Relaxed point defects in LuInSe2 (R-3m)

Each is one defect in a periodic cell, named by the atoms that it adds and removes. Nearby atoms may have rearranged, and its site needn't be the most stable one. Unless it was free, the lattice is the bulk crystal's, which may come from another functional.

Se in place of one In atom (In11Lu12Se25, charge +1), relaxed in r2SCAN+rVV10:
48
Lattice="-8.0357 2.3197 -7.6963 -2.0089 -8.119 -7.6963 -10.0447 1.1599 7.6963" pbc="T T T"
In -10.156 -3.616 -11.568
Se -7.999 -2.087 -9.498
Se -10.012 -5.754 -9.332
Se -5.976 -5.75 -9.286
Se -12.046 -2.227 -9.327
Lu -16.001 -4.55 -7.654
Lu -8.016 -4.618 -7.743
Lu -4.043 -4.631 -7.66
Lu -11.987 -4.517 -7.74
Lu -10.046 -1.072 -7.706
Lu -2.016 -8.051 -7.644
Se -8.037 -6.875 -6.167
Se -9.969 -3.405 -6.201
Se -4.042 -6.93 -6.075
Se -18.053 -3.424 -6.063
Se -13.986 -3.418 -6.122
Se -6.053 -3.413 -6.146
Se -12.048 0.043 -6.103
Se -8.024 0.035 -6.107
In -11.948 -2.369 -3.851
In -8.096 -2.357 -3.857
In -5.993 1.152 -3.926
In -14.117 1.379 -3.935
In -6.172 -5.747 -3.831
In -15.853 -2.472 -3.842
In -10.085 1.145 -3.849
In -13.816 -5.84 -3.685
In -4.062 -2.2 -3.747
Se -8.024 -4.597 -1.569
Se -10.035 -1.123 -1.566
Se -6.035 -1.135 -1.576
Se -2.004 -1.098 -1.588
Se -11.991 2.386 -1.553
Se -12.05 -4.565 -1.497
Se -14.003 -1.158 -1.52
Se -16.033 2.396 -1.493
Lu -10.013 -3.467 -0.028
Lu -6.006 -3.457 -0.01
Lu -4.027 0.029 0.007
Lu -16.025 0.053 0.013
Lu -12.048 0.079 -0.02
Lu -8.002 0.064 -0.045
Se -10.007 1.25 1.502
Se -8.055 -2.27 1.631
Se -14.054 1.218 1.567
Se -11.9 -2.195 1.768
In -9.969 -1.741 3.606
Se -9.023 0.663 3.858

Lu in place of one Se atom (In12Lu13Se23, charge +1, atomic moments summing to 1 μB), relaxed in r2SCAN+rVV10:
48
Lattice="-8.0357 2.3197 -7.6963 -2.0089 -8.119 -7.6963 -10.0447 1.1599 7.6963" pbc="T T T"
In -10.391 -3.613 -12.06
Lu -8.778 -5.072 -10.021
Se -12.073 -2.351 -9.256
Se -6.231 -5.762 -9.103
Se -8.103 -2.512 -9.102
Lu -16.085 -4.66 -7.811
Lu -4.068 -4.639 -7.733
Lu -10.125 -1.193 -7.668
Lu -6.043 -1.194 -7.738
Lu -12.022 -4.662 -7.648
Lu -7.939 -4.584 -7.08
Se -18.122 -3.502 -6.267
Se -4.022 -6.992 -6.236
Se -8.068 0.009 -6.24
Se -14.126 -3.524 -6.145
Se -12.079 -0.01 -6.105
Se -8.076 -7.072 -5.958
Se -10.16 -3.453 -5.959
Se -5.857 -3.377 -5.936
In -6.295 0.944 -4.396
In -16.098 -2.333 -4.098
In -14.213 -5.791 -3.875
In -12.113 -2.22 -3.876
In -14.006 1.062 -3.865
In -10.119 -5.834 -3.769
In -5.916 -5.942 -3.745
In -4.008 -2.308 -3.683
In -8.097 -2.152 -3.724
In -9.264 1.618 -2.644
Se -12.114 -4.606 -1.684
Se -8.026 -4.634 -1.676
Se -16.08 2.258 -1.688
Se -14.116 -1.194 -1.599
Se -6.065 -1.151 -1.556
Se -2.07 -1.196 -1.594
Se -10.09 -1.099 -1.613
Se -12.017 2.255 -1.611
Lu -10.066 -3.479 -0.11
Lu -6.035 -3.483 -0.004
Lu -12.105 -0.03 0.004
Lu -8.05 0.044 0.045
Lu -4.082 -0.048 0.031
Se -12.068 -2.389 1.535
Se -14.124 1.184 1.535
Se -8.103 -2.349 1.554
Se -10.129 1.117 1.645
In -10.114 -1.285 3.796
Lu -10.072 1.148 7.526

Lu in place of one Se atom (In12Lu13Se23, charge +3, atomic moments summing to 0.8 μB), loosely relaxed in r2SCAN+rVV10:
48
Lattice="-8.0357 2.3197 -7.6963 -2.0089 -8.119 -7.6963 -10.0447 1.1599 7.6963" pbc="T T T"
In -10.722 -3.031 -11.804
Lu -8.228 -4.758 -10.978
Se -6.23 -5.822 -9.277
Se -8.159 -2.482 -9.284
Se -12.163 -2.358 -9.108
Lu -16.128 -4.675 -7.715
Lu -10.134 -1.208 -7.629
Lu -12.165 -4.602 -7.535
Lu -14.103 -1.186 -7.544
Lu -7.992 -4.611 -7.434
Se -8.048 -0.065 -6.151
Se -8.117 -6.968 -6.052
Se -4.078 -6.933 -6.146
Se -10.092 -3.537 -6.056
Se -5.977 -3.446 -6.12
Se -18.147 -3.517 -6.048
Se -14.15 -3.538 -5.976
Se -12.047 0.005 -5.978
In -5.969 0.334 -4.103
In -15.685 -2.101 -3.93
In -14.149 -5.919 -3.809
In -10.113 -5.831 -3.794
In -4.137 -2.394 -3.769
In -11.907 -2.307 -3.815
In -13.979 1.279 -3.814
In -9.63 1.396 -3.788
In -6.123 -5.776 -3.71
In -8.056 -2.411 -3.713
Se -14.092 -1.176 -1.709
Se -12.093 -4.68 -1.609
Se -9.979 -1.14 -1.585
Se -16.129 2.311 -1.612
Se -12.004 2.37 -1.584
Se -8.058 -4.651 -1.525
Se -2.113 -1.213 -1.526
Se -6.115 -1.232 -1.399
Lu -14.1 -3.492 -0.093
Lu -16.1 -0.021 -0.097
Lu -12.034 0.013 -0.099
Lu -10.102 -3.508 -0.018
Lu -0.075 -0.042 -0.027
Lu -4.107 -0.048 0.079
Lu -8.067 -0.115 0.166
Se -12.107 -2.306 1.461
Se -14.075 1.108 1.459
Se -10.095 1.137 1.584
Se -8.127 -2.369 1.721
In -10.189 -1.169 3.885

Lu in place of one Se atom (In12Lu13Se23, charge +5), loosely relaxed in r2SCAN+rVV10:
48
Lattice="-8.0357 2.3197 -7.6963 -2.0089 -8.119 -7.6963 -10.0447 1.1599 7.6963" pbc="T T T"
In -10.091 -3.659 -11.738
Se -5.972 -5.754 -9.43
Se -8.011 -2.313 -9.314
Se -12.012 -2.605 -9.152
Lu -10.007 -1.222 -7.76
Lu -7.793 -4.528 -7.639
Lu -16.168 -4.584 -7.546
Lu -12.247 -4.244 -7.032
Se -7.951 -6.904 -6.239
Se -3.996 -6.926 -6.228
Se -12.019 0.023 -6.207
Se -9.857 -3.477 -6.071
Se -5.912 -3.451 -6.115
Se -8.031 0.03 -6.15
Se -18.18 -3.448 -6.043
Se -14.336 -3.282 -5.849
In -10.075 1.185 -4.782
In -6.033 -5.76 -3.901
In -7.956 -2.336 -3.879
In -6.251 1.287 -3.922
In -9.987 -5.845 -3.809
In -3.942 -2.423 -3.828
In -13.985 1.237 -3.79
In -13.934 -5.852 -3.706
In -16.134 -2.222 -3.676
In -11.971 -2.185 -3.714
Lu -9.685 1.646 -1.883
Se -5.955 -1.225 -1.653
Se -8.046 -4.675 -1.581
Se -11.962 -4.565 -1.643
Se -1.96 -1.193 -1.639
Se -9.937 -1.021 -1.57
Se -15.984 2.328 -1.573
Se -13.957 -1.06 -1.545
Se -12.102 2.404 -1.362
Lu -3.982 0.037 -0.166
Lu -12.012 -6.935 -0.12
Lu -6.034 -3.549 -0.072
Lu -13.989 -3.437 -0.097
Lu -10.007 -3.48 0.018
Lu -16.035 0.037 -0.013
Lu -7.738 -0.357 0.194
Lu -12.109 -0.01 0.243
Se -9.683 1.305 1.053
Se -7.963 -2.464 1.676
Se -12.007 -2.398 1.668
Se -14.145 1.193 1.792
In -9.966 -1.066 3.976

Lu in place of one Se atom (In12Lu13Se23, charge +2, atomic moments summing to 0.4 μB), loosely relaxed in r2SCAN+rVV10:
48
Lattice="-8.0357 2.3197 -7.6963 -2.0089 -8.119 -7.6963 -10.0447 1.1599 7.6963" pbc="T T T"
Lu -8.362 -4.843 -11.068
Se -6.246 -5.825 -9.279
Se -8.174 -2.497 -9.284
Se -12.176 -2.366 -9.001
Lu -16.132 -4.678 -7.763
Lu -10.122 -1.207 -7.58
Lu -12.16 -4.604 -7.483
Lu -8 -4.62 -7.467
Lu -14.114 -1.186 -7.478
Se -5.973 -3.441 -6.171
Se -4.053 -6.916 -6.131
Se -18.141 -3.509 -6.111
Se -8.024 -0.056 -6.139
Se -8.106 -6.945 -6.02
Se -10.065 -3.542 -6.023
Se -14.18 -3.566 -5.945
Se -12.05 0.007 -5.943
In -2.706 -5.13 -3.967
In -5.775 0.197 -3.971
In -4.194 -2.443 -3.875
In -15.784 -2.152 -3.894
In -14.228 -5.983 -3.827
In -10.105 -5.826 -3.788
In -11.913 -2.296 -3.819
In -13.977 1.269 -3.819
In -6.044 -5.737 -3.741
In -7.979 -2.364 -3.744
In -9.526 1.456 -3.706
Se -14.123 -1.195 -1.752
Se -12.105 -4.705 -1.652
Se -16.157 2.316 -1.657
Se -9.924 -1.112 -1.623
Se -11.953 2.403 -1.619
Se -8.033 -4.636 -1.539
Se -2.135 -1.229 -1.491
Se -6.124 -1.231 -1.295
Lu -12.02 0.018 -0.174
Lu -14.087 -3.519 -0.113
Lu -10.108 -3.505 -0.07
Lu -16.116 0.005 -0.12
Lu -0.085 -0.047 -0.024
Lu -4.089 -0.032 0.122
Lu -8.068 -0.103 0.213
Se -12.089 -2.277 1.353
Se -14.04 1.109 1.351
Se -10.125 1.121 1.599
Se -8.171 -2.374 1.75
In -10.292 -1.204 3.866

Lu in place of one Se atom (In12Lu13Se23, charge +4, atomic moments summing to 0.3 μB), loosely relaxed in r2SCAN+rVV10:
48
Lattice="-8.0357 2.3197 -7.6963 -2.0089 -8.119 -7.6963 -10.0447 1.1599 7.6963" pbc="T T T"
In -10.626 -3.373 -11.848
Lu -7.982 -4.61 -10.925
Se -12.119 -2.374 -9.285
Se -6.168 -5.793 -9.249
Se -8.106 -2.445 -9.245
Lu -16.133 -4.689 -7.677
Lu -4.045 -4.635 -7.715
Lu -10.149 -1.219 -7.683
Lu -6.036 -1.179 -7.718
Lu -12.167 -4.601 -7.603
Lu -7.962 -4.6 -7.389
Se -8.13 -6.996 -6.1
Se -4.116 -6.963 -6.135
Se -14.119 -3.496 -6.064
Se -10.12 -3.539 -6.102
Se -8.094 -0.082 -6.135
Se -12.085 -0.015 -6.07
Se -18.133 -3.51 -6.004
Se -5.977 -3.446 -6.022
In -6.213 0.596 -4.157
In -15.494 -1.983 -3.993
In -9.954 1.21 -3.887
In -14.082 -5.852 -3.811
In -10.13 -5.846 -3.787
In -11.913 -2.339 -3.784
In -14.006 1.295 -3.781
In -6.202 -5.831 -3.71
In -8.151 -2.456 -3.707
In -3.997 -2.306 -3.746
Se -12.097 -4.666 -1.562
Se -14.063 -1.159 -1.604
Se -6.107 -1.187 -1.584
Se -16.119 2.298 -1.566
Se -8.105 -4.677 -1.528
Se -10.057 -1.16 -1.539
Se -2.065 -1.189 -1.528
Se -12.058 2.312 -1.536
Lu -10.117 -3.505 0.023
Lu -6.058 -3.497 -0.009
Lu -4.123 -0.055 0.016
Lu -12.064 -0.008 0.023
Lu -0.063 -0.036 0
Lu -8.063 -0.121 0.094
Se -12.126 -2.368 1.625
Se -8.076 -2.361 1.634
Se -14.133 1.123 1.619
Se -10.053 1.157 1.565
In -10.104 -1.149 3.882

In in place of one Se atom (In13Lu12Se23, charge +1, atomic moments summing to 1 μB), relaxed in r2SCAN+rVV10:
48
Lattice="-8.0357 2.3197 -7.6963 -2.0089 -8.119 -7.6963 -10.0447 1.1599 7.6963" pbc="T T T"
In -10.077 -3.406 -11.603
In -10.197 -5.862 -9.828
Se -6.065 -5.79 -9.28
Se -8.051 -2.361 -9.271
Se -12.091 -2.29 -9.201
Lu -16.082 -4.649 -7.694
Lu -10.036 -1.174 -7.701
Lu -12.125 -4.584 -7.596
Lu -7.944 -4.593 -7.605
Lu -14.071 -1.162 -7.613
Se -8.053 -6.938 -6.126
Se -3.995 -6.949 -6.129
Se -18.114 -3.484 -6.118
Se -10.03 -3.508 -6.129
Se -5.996 -3.459 -6.114
Se -8.022 0.008 -6.128
Se -14.101 -3.487 -6.037
Se -11.966 0.052 -6.018
In -9.94 1.218 -4.285
In -14.118 -5.846 -3.869
In -10.036 -5.793 -3.875
In -16.146 -2.361 -3.826
In -12.018 -2.338 -3.78
In -4.008 -2.309 -3.808
In -5.974 1.08 -3.835
In -14.064 1.203 -3.786
In -5.992 -5.793 -3.715
In -8.02 -2.307 -3.738
Se -12.047 -4.632 -1.621
Se -8.001 -4.62 -1.554
Se -14.056 -1.155 -1.641
Se -2.025 -1.167 -1.576
Se -10 -1.127 -1.594
Se -16.065 2.325 -1.625
Se -12.017 2.352 -1.582
Se -6.017 -1.2 -1.506
Lu -12.041 -6.955 -0.05
Lu -14.049 -3.46 -0.046
Lu -10.053 -3.469 -0.008
Lu -16.046 0.008 -0.045
Lu -12.03 0.016 -0.044
Lu -4.022 0.02 -0.001
Lu -8.026 -0.084 0.097
Se -12.071 -2.306 1.524
Se -14.058 1.139 1.529
Se -10.044 1.162 1.605
Se -8.062 -2.343 1.658
In -10.115 -1.19 3.835

In in place of one Se atom (In13Lu12Se23, charge +3), relaxed in r2SCAN+rVV10:
48
Lattice="-8.0357 2.3197 -7.6963 -2.0089 -8.119 -7.6963 -10.0447 1.1599 7.6963" pbc="T T T"
In -10.051 -3.502 -12.038
In -10.067 -5.74 -10.012
Se -6.095 -5.776 -9.281
Se -8.056 -2.39 -9.269
Se -12.055 -2.38 -9.234
Lu -16.051 -4.645 -7.711
Lu -14.053 -1.156 -7.674
Lu -10.05 -1.206 -7.731
Lu -12.164 -4.567 -7.502
Lu -7.915 -4.573 -7.534
Se -4 -6.975 -6.141
Se -8.054 -6.942 -6.118
Se -18.103 -3.487 -6.136
Se -10.031 -3.506 -6.108
Se -11.971 0.048 -6.058
Se -8.044 0.022 -6.133
Se -14.118 -3.452 -6.029
Se -5.982 -3.457 -6.05
In -10.048 1.156 -4.286
In -6.057 1.174 -4.295
In -10.022 -5.789 -3.852
In -14.058 -5.797 -3.776
In -12.027 -2.311 -3.786
In -14.042 1.184 -3.797
In -6.03 -5.823 -3.744
In -16.074 -2.315 -3.672
In -8.057 -2.319 -3.746
In -4.035 -2.333 -3.706
Se -12.049 -4.6 -1.605
Se -8.001 -4.626 -1.571
Se -2.03 -1.175 -1.595
Se -16.034 2.301 -1.601
Se -14.022 -1.134 -1.541
Se -10.024 -1.078 -1.527
Se -6.071 -1.139 -1.548
Se -11.972 2.309 -1.516
Lu -14.077 -3.474 -0.032
Lu -10.032 -3.459 -0.028
Lu -16.07 -0.013 -0.019
Lu -4.058 0.022 -0.042
Lu -12.031 0.021 0.066
Lu -8.03 -0.128 0.171
Se -10.022 1.168 1.633
Se -12.063 -2.406 1.668
Se -8.038 -2.372 1.654
Se -14.142 1.192 1.681
In -10.037 -1.161 3.924
Lu -10.048 1.156 7.587

In in place of one Se atom (In13Lu12Se23, charge -1), relaxed in r2SCAN+rVV10:
48
Lattice="-8.0357 2.3197 -7.6963 -2.0089 -8.119 -7.6963 -10.0447 1.1599 7.6963" pbc="T T T"
In -10.118 -3.189 -11.239
In -10.021 -5.768 -9.805
Se -6.038 -5.803 -9.186
Se -8.051 -2.335 -9.181
Se -12.115 -2.226 -9.091
Lu -16.084 -4.644 -7.779
Lu -12.047 -4.608 -7.666
Lu -8.014 -4.634 -7.639
Lu -10.033 -1.154 -7.596
Lu -14.104 -1.181 -7.498
Se -18.092 -3.48 -6.217
Se -8.045 -6.94 -6.059
Se -3.957 -6.925 -6.111
Se -10.028 -3.503 -6.06
Se -5.999 -3.467 -6.139
Se -7.977 0.03 -6.111
Se -14.114 -3.56 -6.041
Se -11.951 0.058 -5.906
In -9.774 1.319 -4.155
In -16.322 -2.469 -3.997
In -14.389 -5.956 -3.921
In -10.139 -5.853 -3.923
In -3.943 -2.267 -3.865
In -5.898 -5.728 -3.766
In -12.062 -2.39 -3.795
In -7.908 -2.249 -3.774
In -14.128 1.185 -3.79
In -5.821 0.971 -3.528
Se -12.071 -4.658 -1.658
Se -14.095 -1.18 -1.714
Se -9.95 -1.142 -1.686
Se -16.1 2.31 -1.659
Se -11.998 2.4 -1.683
Se -7.956 -4.593 -1.585
Se -2.055 -1.187 -1.498
Se -5.978 -1.253 -1.396
Lu -12.016 0.028 -0.204
Lu -12.035 -6.95 -0.058
Lu -14.042 -3.455 -0.054
Lu -10.054 -3.481 -0.084
Lu -16.038 0.005 -0.055
Lu -8.007 -0.002 0.028
Lu -4.004 0.008 0.101
Se -12.05 -2.241 1.355
Se -13.997 1.128 1.358
Se -10.087 1.138 1.555
Se -8.131 -2.319 1.653
In -10.337 -1.363 3.766

In in place of one Se atom (In13Lu12Se23, charge -3), relaxed in r2SCAN+rVV10:
48
Lattice="-8.0357 2.3197 -7.6963 -2.0089 -8.119 -7.6963 -10.0447 1.1599 7.6963" pbc="T T T"
In -9.986 -3.308 -11.169
In -9.992 -5.762 -9.7
Se -5.964 -5.768 -9.17
Se -12.098 -2.267 -9.224
Se -7.978 -2.276 -9.157
Lu -12.004 -4.65 -7.763
Lu -16.103 -4.624 -7.733
Lu -8.047 -4.645 -7.707
Lu -14.121 -1.196 -7.652
Lu -10.048 -1.155 -7.638
Se -18.106 -3.484 -6.168
Se -12.117 -0.033 -6.161
Se -8.026 -6.962 -6.081
Se -3.98 -6.954 -6.119
Se -14.097 -3.519 -6.089
Se -10.045 -3.473 -6.07
Se -5.98 -3.458 -6.078
Se -8.02 0.024 -6.107
In -16.251 -2.425 -3.996
In -14.367 -5.868 -3.912
In -10.141 -5.857 -3.869
In -5.853 -5.844 -3.922
In -3.959 -2.26 -3.889
In -12.01 -2.188 -3.869
In -7.978 -2.182 -3.918
In -13.947 1.15 -3.862
In -10.069 1.174 -3.562
In -5.868 1.121 -3.477
Se -12.059 -4.657 -1.633
Se -8.031 -4.641 -1.638
Se -14.088 -1.17 -1.648
Se -9.985 -1.224 -1.614
Se -16.093 2.32 -1.624
Se -12.089 2.41 -1.6
Se -6.006 -1.225 -1.525
Se -2.029 -1.177 -1.542
Lu -12.021 0.021 -0.151
Lu -8.026 0.051 -0.07
Lu -14.018 -3.471 0.006
Lu -10.046 -3.505 -0.05
Lu -16.044 0.034 0.02
Lu -4.008 -0.001 0.052
Se -12.031 -2.239 1.414
Se -13.979 1.143 1.421
Se -10.071 1.147 1.53
Se -8.089 -2.333 1.601
In -10.262 -1.405 3.779
Lu -10.038 1.16 7.672

In in place of one Se atom (In13Lu12Se23, charge +2, atomic moments summing to 0.5 μB), loosely relaxed in r2SCAN+rVV10:
48
Lattice="-8.0357 2.3197 -7.6963 -2.0089 -8.119 -7.6963 -10.0447 1.1599 7.6963" pbc="T T T"
In -10.027 -3.555 -11.911
In -10.368 -5.826 -9.869
Se -6.052 -5.776 -9.285
Se -8.052 -2.367 -9.296
Se -12.084 -2.304 -9.234
Lu -16.074 -4.656 -7.681
Lu -14.074 -1.157 -7.656
Lu -10.037 -1.187 -7.734
Lu -12.147 -4.553 -7.551
Lu -7.93 -4.58 -7.6
Se -3.997 -6.966 -6.152
Se -8.049 -6.929 -6.144
Se -18.111 -3.484 -6.116
Se -10.021 -3.5 -6.129
Se -5.996 -3.462 -6.097
Se -8.031 0.014 -6.136
Se -11.962 0.056 -6.052
Se -14.115 -3.445 -6.035
In -9.995 1.174 -4.37
In -10.012 -5.782 -3.867
In -6.011 1.098 -3.898
In -14.097 -5.82 -3.844
In -12.016 -2.328 -3.782
In -4.049 -2.294 -3.755
In -14.041 1.203 -3.782
In -5.995 -5.825 -3.69
In -16.084 -2.325 -3.736
In -8.045 -2.316 -3.75
Se -12.036 -4.607 -1.609
Se -8.005 -4.627 -1.56
Se -2.021 -1.162 -1.596
Se -14.02 -1.148 -1.583
Se -10.005 -1.091 -1.554
Se -16.044 2.315 -1.614
Se -6.042 -1.172 -1.538
Se -12.028 2.324 -1.519
Lu -14.053 -3.461 -0.036
Lu -10.038 -3.468 -0.007
Lu -16.046 0 -0.033
Lu -12.028 0.017 0.042
Lu -4.042 0.025 -0.041
Lu -8.016 -0.109 0.128
Se -14.08 1.149 1.592
Se -10.012 1.181 1.608
Se -12.059 -2.403 1.664
Se -8.044 -2.341 1.652
In -10.05 -1.137 3.885
Lu -10.028 1.157 7.611

In in place of one Se atom (In13Lu12Se23, charge -2, atomic moments summing to 0.5 μB), relaxed in r2SCAN+rVV10:
48
Lattice="-8.0357 2.3197 -7.6963 -2.0089 -8.119 -7.6963 -10.0447 1.1599 7.6963" pbc="T T T"
In -10.011 -3.23 -11.193
In -9.938 -5.733 -9.733
Se -12.091 -2.238 -9.164
Se -5.987 -5.794 -9.147
Se -8.016 -2.286 -9.141
Lu -16.09 -4.638 -7.788
Lu -12.024 -4.63 -7.734
Lu -8.016 -4.627 -7.649
Lu -14.107 -1.187 -7.578
Lu -10.04 -1.141 -7.579
Se -18.083 -3.478 -6.211
Se -8.052 -6.955 -6.065
Se -3.964 -6.931 -6.083
Se -14.106 -3.554 -6.091
Se -10.049 -3.496 -6.061
Se -5.964 -3.446 -6.098
Se -7.983 0.03 -6.081
Se -12.08 -0.013 -6.011
In -16.323 -2.467 -4.006
In -14.407 -5.929 -3.905
In -10.168 -5.872 -3.92
In -3.932 -2.231 -3.916
In -5.892 -5.756 -3.824
In -12.09 -2.372 -3.831
In -7.932 -2.233 -3.827
In -14.13 1.156 -3.829
In -9.862 1.274 -3.832
In -5.805 1.063 -3.492
Se -14.099 -1.183 -1.686
Se -9.977 -1.182 -1.695
Se -12.039 2.396 -1.692
Se -12.068 -4.67 -1.637
Se -7.996 -4.616 -1.631
Se -16.109 2.32 -1.636
Se -5.976 -1.235 -1.466
Se -2.047 -1.181 -1.489
Lu -12.018 0.025 -0.21
Lu -10.052 -3.492 -0.091
Lu -14.022 -3.465 -0.014
Lu -16.037 0.024 -0.015
Lu -8.015 0.021 -0.041
Lu -3.999 -0.001 0.115
Se -12.026 -2.229 1.369
Se -13.973 1.144 1.37
Se -10.078 1.14 1.506
Se -8.12 -2.319 1.605
In -10.333 -1.394 3.783
Lu -10.042 1.16 7.683

In in place of one Lu atom (In13Lu11Se24, charge -2), loosely relaxed in r2SCAN+rVV10:
48
Lattice="-8.0357 2.3197 -7.6963 -2.0089 -8.119 -7.6963 -10.0447 1.1599 7.6963" pbc="T T T"
In -10.072 -3.52 -11.668
Se -10.057 -5.813 -9.314
Se -6.007 -5.789 -9.327
Se -12.086 -2.369 -9.304
Se -8.015 -2.309 -9.324
Lu -8.06 -4.658 -7.763
Lu -12.039 -4.656 -7.701
Lu -4.009 -4.655 -7.697
Lu -14.059 -1.163 -7.698
Lu -10.062 -1.198 -7.747
Lu -16.045 -4.657 -7.645
Se -6.061 -3.499 -6.19
Se -12.032 0.015 -6.204
Se -8.067 -6.951 -6.147
Se -14.01 -3.485 -6.101
Se -10.047 -3.516 -6.147
Se -4.212 -6.898 -6.017
Se -17.934 -3.4 -5.985
Se -8.078 -0.206 -6.019
In -6.127 -5.797 -4.011
In -8.072 -2.409 -4.005
In -15.971 -2.267 -4.04
In -10.091 1.123 -4.002
In -6.065 1.152 -3.967
In -14.025 -5.797 -3.731
In -9.997 -5.769 -3.697
In -4.121 -2.379 -3.659
In -12.016 -2.236 -3.696
In -13.965 1.152 -3.686
Se -12.012 -4.441 -1.686
Se -2.159 -1.247 -1.711
Se -15.882 2.253 -1.686
Se -6.083 -1.166 -1.602
Se -8.057 -4.66 -1.49
Se -14.031 -1.148 -1.516
Se -10.042 -1.13 -1.545
Se -12.023 2.306 -1.545
Lu -4.055 0.007 -0.051
Lu -10.035 -3.454 0.049
Lu -16.072 0.015 -0.003
Lu -8.043 0.013 0.001
In 0.001 -0.002 -0.002
Lu -12.039 0.008 0.066
Se -12.072 -2.338 1.631
Se -8.005 -2.279 1.599
Se -14.082 1.145 1.637
Se -10.034 1.165 1.611
In -10.02 -1.127 3.967

Lu in place of one In atom (In22Lu24Se46, charge +2), relaxed in r2SCAN+rVV10:
92
Lattice="10.0447 10.4387 0 12.0536 -2.3197 7.6963 12.0536 -4.6394 -7.6963" pbc="T T T"
Se 10.071 -3.536 -6.259
Se 22.115 3.491 -6.305
Se 14.042 -3.545 -6.224
Se 18.18 3.511 -6.242
Se 16.105 -0.001 -6.076
In 14.07 1.091 -3.851
In 18.134 1.204 -3.86
In 22.112 1.23 -3.88
In 16.179 4.623 -3.85
In 20.144 4.643 -3.858
In 12.04 -2.39 -3.821
In 16.02 -2.364 -3.838
In 8.126 -2.349 -3.844
In 20.083 -2.253 -3.848
In 10.033 1.081 -3.845
In 24.056 4.638 -3.84
In 28.02 4.654 -3.85
Se 10.053 5.905 -1.937
Se 14.115 5.784 -1.668
Se 20.042 -4.603 -1.637
Se 6.089 -1.16 -1.583
Se 18.05 -1.162 -1.624
Se 22.104 -1.125 -1.597
Se 26.117 -1.139 -1.566
Se 12.049 2.232 -1.572
Se 8.03 2.279 -1.561
Se 16.112 2.327 -1.588
Se 28.039 2.337 -1.557
Se 15.977 -4.673 -1.458
Se 13.989 -1.238 -1.483
Se 20.113 2.385 -1.475
Se 18.161 5.786 -1.471
Se 10.081 -1.225 -1.447
Se 24.086 2.374 -1.439
Se 22.082 5.787 -1.395
Lu 12.065 6.962 -0.165
Lu 4.046 0.01 -0.066
Lu 10.045 3.47 -0.079
Lu 14.048 3.482 -0.053
Lu 30.132 3.493 -0.111
Lu 8.051 6.966 -0.15
Lu 18.059 -3.47 -0.001
Lu 22.097 -3.474 -0.042
Lu 26.132 -3.473 0
Lu 16.049 -0.014 -0.019
Lu 20.079 -0.008 -0.005
Lu 24.113 -0.009 0.043
Lu 28.148 -0.01 -0.001
Lu 6.052 3.49 0.013
Lu 16.074 6.956 -0.004
Lu 14.051 -3.492 0.144
Lu 8.047 -0.003 0.056
Lu 12.055 0.005 0.078
Lu 18.053 3.466 0.065
Lu 26.127 3.467 0.108
Lu 22.091 3.468 0.153
Lu 20.08 6.956 0.164
Se 12.017 4.704 1.447
Se 8.11 4.713 1.481
Se 13.987 8.128 1.467
Se 24.107 -2.358 1.595
Se 16.096 -2.3 1.612
Se 20.091 -2.341 1.563
Se 18.051 1.129 1.564
Se 22.082 1.1 1.643
Se 26.167 1.123 1.635
Se 5.986 1.152 1.588
Se 10.05 1.244 1.572
Se 14.072 1.197 1.559
Se 16.011 4.639 1.58
Se 28.218 4.623 1.555
Se 18.028 8.132 1.665
Se 12.049 -2.427 1.933
Se 20.174 4.684 1.926
Se 24.02 4.682 1.936
In 18.096 -1.164 3.839
In 14.169 -0.973 3.85
In 19.985 2.13 3.841
In 24.195 2.123 3.844
In 12.068 2.397 3.841
In 13.974 5.831 3.843
In 17.869 5.795 3.847
Lu 22.099 5.796 3.843
In 26.33 5.803 3.847
In 9.959 -0.966 3.853
In 16.058 2.324 3.854
Se 20.18 6.913 5.758
Se 24.025 6.912 5.768
Se 12.072 0.058 6.05
Se 16.105 0.027 6.128
Se 18.058 3.458 6.08
Lu 12.065 -2.309 7.54
